Relaxed crystal structures

Sm3InN (Pm-3m), relaxed in r2SCAN:
{"group": "Pm-3m", "cell": {"a": 4.942}, "sites": [["Sm", "3c", 0, 0.5, 0.5], ["In", "1a", 0, 0, 0], ["N", "1b", 0.5, 0.5, 0.5]]}

Sm3SnN (Pm-3m), relaxed in r2SCAN:
{"group": "Pm-3m", "cell": {"a": 4.919}, "sites": [["Sm", "3c", 0, 0.5, 0.5], ["Sn", "1a", 0, 0, 0], ["N", "1b", 0.5, 0.5, 0.5]]}

Sm3BiN (Pm-3m), relaxed in r2SCAN:
{"group": "Pm-3m", "cell": {"a": 4.94}, "sites": [["Sm", "3c", 0, 0.5, 0.5], ["Bi", "1a", 0, 0, 0], ["N", "1b", 0.5, 0.5, 0.5]]}

CaSm3N (Pm-3m), relaxed in r2SCAN:
{"group": "Pm-3m", "cell": {"a": 5.126}, "sites": [["Sm", "3c", 0, 0.5, 0.5], ["Ca", "1a", 0, 0, 0], ["N", "1b", 0.5, 0.5, 0.5]]}

Sm3PbN (Pm-3m), relaxed in r2SCAN:
{"group": "Pm-3m", "cell": {"a": 4.941}, "sites": [["Sm", "3c", 0, 0.5, 0.5], ["Pb", "1a", 0, 0, 0], ["N", "1b", 0.5, 0.5, 0.5]]}

CaSm3Be (Pm-3m), relaxed in r2SCAN:
{"group": "Pm-3m", "cell": {"a": 5.523}, "sites": [["Sm", "3c", 0, 0.5, 0.5], ["Ca", "1a", 0, 0, 0], ["Be", "1b", 0.5, 0.5, 0.5]]}

Sm4N (Pm-3m), relaxed in r2SCAN:
{"group": "Pm-3m", "cell": {"a": 5.086}, "sites": [["Sm", "3c", 0, 0.5, 0.5], ["Sm", "1a", 0, 0, 0], ["N", "1b", 0.5, 0.5, 0.5]]}

Sm3BiN (Pm-3m), relaxed in PBEsol:
{"group": "Pm-3m", "cell": {"a": 4.889}, "sites": [["Sm", "3c", 0, 0.5, 0.5], ["Bi", "1a", 0, 0, 0], ["N", "1b", 0.5, 0.5, 0.5]]}
